Relaxed structures from a DFT study of the reaction GaCl3(g) + H* → GaCl2* + HCl(g) (exchange with a surface group; the molecule's Cl atom bonds to the surface group's H atom, and the rest of the molecule stays on the surface) at a surface N adatom on H-covered GaN(0001)-2×2 with N adatoms

They can include metastable forms and reference structures, such as a clean host or a free molecule. Learned potentials proposed many of the starting structures, and made any amorphous part.

A slab (B3Cl3F9Ga49H15N51), relaxed in r2SCAN+rVV10 with the first 45 atoms held:
130
Lattice="11.0051 0 0 -5.5026 9.5307 0 0 0 27.5" pbc="T T F"
F 3.091 1.156 6
F 8.459 2.099 6
F -0.544 3.099 6
F -2.412 4.332 6
F 2.956 5.276 6
F 4.958 6.276 6
F 3.091 7.509 6
F -2.546 8.453 6
F -0.544 9.453 6
B 3.668 0 6.457
B -1.834 3.177 6.457
B 3.668 6.354 6.457
H 9.171 0 6.987
H 0.917 1.588 6.987
H 6.42 1.588 6.987
H 3.668 3.177 6.987
H 0.917 4.765 6.987
H 6.42 4.765 6.987
H -1.834 6.354 6.987
H -4.585 7.942 6.987
H 0.917 7.942 6.987
N 3.668 0 7.997
N 9.171 0 7.997
N 0.917 1.588 7.997
N 6.42 1.588 7.997
N -1.834 3.177 7.997
N 3.668 3.177 7.997
N 0.917 4.765 7.997
N 6.42 4.765 7.997
N -1.834 6.354 7.997
N 3.668 6.354 7.997
N -4.585 7.942 7.997
N 0.917 7.942 7.997
Ga 1.834 0 8.635
Ga 7.337 0 8.635
Ga -0.917 1.588 8.635
Ga 4.586 1.588 8.635
Ga 1.834 3.177 8.635
Ga 7.337 3.177 8.635
Ga -0.917 4.765 8.635
Ga 4.585 4.765 8.635
Ga -3.668 6.354 8.635
Ga 1.834 6.354 8.635
Ga -0.917 7.942 8.635
Ga 4.585 7.942 8.635
N 1.831 0 10.575
N 7.34 0 10.567
N -0.915 1.586 10.575
N 4.584 1.602 10.573
N 1.843 3.193 10.579
N 7.328 3.173 10.575
N -0.905 4.77 10.575
N 4.57 4.76 10.587
N 1.837 6.337 10.589
N 7.334 6.356 10.567
N -0.915 7.934 10.575
N 4.583 7.94 10.575
Ga 3.678 0.008 11.208
Ga 0.925 1.601 11.205
Ga 6.407 1.586 11.226
Ga -1.834 3.187 11.207
Ga 6.403 4.763 11.206
Ga -1.832 6.343 11.221
Ga 0.925 7.928 11.204
Ga 6.409 7.948 11.221
Ga 3.678 9.525 11.223
Ga 3.674 3.17 11.268
Ga 0.91 4.765 11.267
Ga 3.673 6.358 11.252
N 0.935 1.619 13.123
N 6.387 4.766 13.125
N 0.935 7.918 13.124
N 3.689 0.006 13.152
N 6.404 1.573 13.163
N -1.842 3.195 13.153
N 3.682 3.153 13.234
N 0.892 4.764 13.241
N -1.843 6.335 13.159
N 3.683 6.375 13.236
N 6.407 7.957 13.159
N 3.687 9.529 13.162
Ga 1.841 0.028 13.751
Ga -0.894 1.608 13.757
Ga 7.312 3.187 13.758
Ga 7.311 6.343 13.758
Ga 1.831 6.362 13.846
Ga -0.897 7.928 13.751
Ga 1.836 9.508 13.761
Ga 4.605 1.551 13.912
Ga 1.84 3.168 13.864
Ga -0.967 4.764 13.891
Ga 4.593 4.756 13.862
Ga 4.61 7.985 13.889
N 1.843 0.069 15.646
N -0.857 7.895 15.646
N -0.858 1.63 15.654
N 7.272 3.206 15.654
N 7.274 6.327 15.65
N 1.843 9.461 15.655
N 1.846 3.185 15.815
N 4.579 4.761 15.82
N 1.84 6.347 15.822
N 4.638 1.491 15.963
N -1.024 4.765 15.967
N 4.639 8.037 15.97
Ga 3.698 6.38 16.345
Ga 9.108 0.179 16.41
Ga 0.918 1.579 16.448
Ga 6.59 1.557 16.413
Ga 9.047 3.035 16.41
Ga 0.882 4.753 16.36
Ga -1.955 6.494 16.405
Ga -4.398 7.978 16.404
Ga -1.888 9.359 16.395
Ga 3.698 3.141 16.519
Ga 6.435 4.766 16.462
Ga 0.906 7.962 16.455
N 8.253 1.588 17.625
N -2.745 7.947 17.62
H 0.846 1.425 18.005
H 6.639 4.795 18.009
H 0.824 8.099 18.008
N 3.795 3.162 18.392
H 8.253 1.592 18.641
H -2.746 7.94 18.636
Cl 0.751 4.783 18.7
Cl 3.766 6.484 18.706
H 3.672 2.245 18.812
Ga 2.988 4.418 19.41
Cl 2.859 4.496 21.526

A slab (B3Cl2F9Ga49H14N51), relaxed in r2SCAN+rVV10 with the first 45 atoms held:
128
Lattice="11.0051 0 0 -5.5026 9.5307 0 0 0 27.5" pbc="T T F"
F 3.091 1.156 6
F 8.459 2.099 6
F -0.544 3.099 6
F -2.412 4.332 6
F 2.956 5.276 6
F 4.958 6.276 6
F 3.091 7.509 6
F -2.546 8.453 6
F -0.544 9.453 6
B 3.668 0 6.457
B -1.834 3.177 6.457
B 3.668 6.354 6.457
H 9.171 0 6.987
H 0.917 1.588 6.987
H 6.42 1.588 6.987
H 3.668 3.177 6.987
H 0.917 4.765 6.987
H 6.42 4.765 6.987
H -1.834 6.354 6.987
H -4.585 7.942 6.987
H 0.917 7.942 6.987
N 3.668 0 7.997
N 9.171 0 7.997
N 0.917 1.588 7.997
N 6.42 1.588 7.997
N -1.834 3.177 7.997
N 3.668 3.177 7.997
N 0.917 4.765 7.997
N 6.42 4.765 7.997
N -1.834 6.354 7.997
N 3.668 6.354 7.997
N -4.585 7.942 7.997
N 0.917 7.942 7.997
Ga 1.834 0 8.635
Ga 7.337 0 8.635
Ga -0.917 1.588 8.635
Ga 4.586 1.588 8.635
Ga 1.834 3.177 8.635
Ga 7.337 3.177 8.635
Ga -0.917 4.765 8.635
Ga 4.585 4.765 8.635
Ga -3.668 6.354 8.635
Ga 1.834 6.354 8.635
Ga -0.917 7.942 8.635
Ga 4.585 7.942 8.635
N 7.342 0.001 10.575
N 4.584 1.596 10.572
N 10.091 1.577 10.579
N 1.836 3.189 10.575
N 7.332 3.162 10.571
N -0.909 4.771 10.575
N 4.573 4.759 10.584
N 1.83 6.34 10.584
N -3.666 6.368 10.563
N -0.914 7.942 10.579
N 4.584 7.946 10.572
N -3.67 9.529 10.583
Ga 3.677 0.011 11.226
Ga 0.923 1.596 11.213
Ga 6.402 1.583 11.234
Ga -1.829 3.18 11.207
Ga 3.668 3.163 11.248
Ga 6.421 4.764 11.176
Ga -1.827 6.351 11.223
Ga 3.667 6.367 11.232
Ga 0.923 7.932 11.213
Ga 6.402 7.95 11.234
Ga 3.678 9.52 11.243
Ga 0.908 4.766 11.262
N 0.934 1.611 13.134
N 6.431 4.767 13.078
N 0.934 7.923 13.134
N 3.688 0.02 13.185
N 6.388 1.574 13.18
N -1.83 3.18 13.152
N 3.671 3.151 13.204
N 0.89 4.765 13.231
N -1.831 6.351 13.161
N 3.672 6.381 13.196
N 6.388 7.956 13.181
N 3.686 9.513 13.194
Ga 7.321 3.184 13.744
Ga 4.618 4.767 13.742
Ga 1.833 0.02 13.776
Ga -0.891 1.593 13.777
Ga 1.835 3.172 13.849
Ga 7.32 6.347 13.75
Ga 1.837 6.36 13.844
Ga -0.891 7.942 13.778
Ga 1.831 9.512 13.781
Ga 4.587 1.585 13.94
Ga -0.97 4.764 13.878
Ga 4.587 7.944 13.94
N 7.303 3.189 15.635
N 4.684 4.767 15.614
N 7.301 6.343 15.64
N 1.83 0.052 15.675
N -0.848 1.596 15.683
N -0.848 7.938 15.683
N 1.829 9.48 15.679
N 1.834 3.194 15.808
N 1.835 6.338 15.804
N -1.034 4.766 15.935
N 4.592 1.587 16.112
N 4.593 7.946 16.111
Ga 0.866 4.766 16.332
Ga 6.586 1.579 16.438
Ga 9.06 3.023 16.403
Ga 6.456 4.765 16.389
Ga -1.945 6.51 16.403
Ga -4.419 7.955 16.438
Ga 9.101 0.148 16.451
Ga 0.935 1.581 16.455
Ga 3.678 3.362 16.491
Ga 3.678 6.172 16.49
Ga 0.935 7.95 16.456
Ga -1.904 9.386 16.451
N 8.252 1.599 17.645
N -2.753 7.936 17.645
N 3.51 4.768 17.89
H 6.591 4.762 17.948
H 0.936 1.501 18.026
H 0.937 8.023 18.027
H 8.257 1.627 18.66
Cl 0.3 4.763 18.744
H -2.748 7.91 18.661
Ga 2.511 4.776 19.337
Cl 2.59 4.8 21.44
